Relaxed structures from a DFT study of the reaction HCN* → CH* + N* on Ir(111) precovered with 3.9 C per nm²

They can include metastable forms and reference structures, such as a clean host or a free molecule. Learned potentials proposed many of the starting structures, and made any amorphous part.

A slab (C4Ir96), relaxed in rev-vdW-DF2 with the first 64 atoms held:
100
Lattice="10.9144 0 0 -5.4572 9.4522 0 0 0 27.5" pbc="T T F"
Ir 1.364 0.788 6
Ir 4.093 0.788 6
Ir 6.822 0.788 6
Ir 9.55 0.788 6
Ir 0 3.151 6
Ir 2.729 3.151 6
Ir 5.457 3.151 6
Ir 8.186 3.151 6
Ir -1.364 5.514 6
Ir 1.364 5.514 6
Ir 4.093 5.514 6
Ir 6.822 5.514 6
Ir -2.729 7.877 6
Ir 0 7.877 6
Ir 2.729 7.877 6
Ir 5.457 7.877 6
Ir 0 0 8.228
Ir 2.729 0 8.228
Ir 5.457 0 8.228
Ir 8.186 0 8.228
Ir -1.364 2.363 8.228
Ir 1.364 2.363 8.228
Ir 4.093 2.363 8.228
Ir 6.822 2.363 8.228
Ir -2.729 4.726 8.228
Ir 0 4.726 8.228
Ir 2.729 4.726 8.228
Ir 5.457 4.726 8.228
Ir -4.093 7.089 8.228
Ir -1.364 7.089 8.228
Ir 1.364 7.089 8.228
Ir 4.093 7.089 8.228
Ir 0 1.575 10.456
Ir 2.729 1.575 10.456
Ir 5.457 1.575 10.456
Ir 8.186 1.575 10.456
Ir -1.364 3.938 10.456
Ir 1.364 3.938 10.456
Ir 4.093 3.938 10.456
Ir 6.822 3.938 10.456
Ir -2.729 6.301 10.456
Ir 0 6.301 10.456
Ir 2.729 6.301 10.456
Ir 5.457 6.301 10.456
Ir -4.093 8.665 10.456
Ir -1.364 8.665 10.456
Ir 1.364 8.665 10.456
Ir 4.093 8.665 10.456
Ir 1.364 0.788 12.684
Ir 4.093 0.788 12.684
Ir 6.822 0.788 12.684
Ir 9.55 0.788 12.684
Ir 0 3.151 12.684
Ir 2.729 3.151 12.684
Ir 5.457 3.151 12.684
Ir 8.186 3.151 12.684
Ir -1.364 5.514 12.684
Ir 1.364 5.514 12.684
Ir 4.093 5.514 12.684
Ir 6.822 5.514 12.684
Ir -2.729 7.877 12.684
Ir 0 7.877 12.684
Ir 2.729 7.877 12.684
Ir 5.457 7.877 12.684
Ir -0.003 0.004 14.881
Ir 2.719 0.002 14.887
Ir 5.47 0.002 14.889
Ir 8.214 0.007 14.916
Ir -1.355 2.354 14.874
Ir 1.367 2.35 14.933
Ir 4.097 2.383 14.916
Ir 6.826 2.371 14.899
Ir 0.015 4.706 14.915
Ir 2.739 4.724 14.876
Ir 5.449 4.721 14.87
Ir 8.183 4.715 14.914
Ir -1.361 7.083 14.876
Ir 1.374 7.081 14.895
Ir 4.106 7.072 14.921
Ir 6.818 7.085 14.908
Ir 2.782 1.536 17.068
Ir 5.453 1.516 17.081
Ir 1.328 3.917 17.135
Ir 6.871 3.912 17.129
Ir -2.66 6.332 17.082
Ir -0.031 6.339 17.072
Ir 5.499 6.337 17.14
Ir -1.34 8.66 17.083
Ir 1.36 8.667 17.102
Ir 8.107 1.55 17.16
Ir -1.359 4.02 17.164
Ir 2.683 6.373 17.161
Ir -3.985 8.616 17.158
Ir 4.047 8.605 17.165
Ir 0.035 1.572 17.253
Ir 4.098 3.874 17.255
C 9.447 2.429 18.238
C 2.615 4.782 18.245
C 5.582 4.774 18.247
C 5.492 9.288 18.239
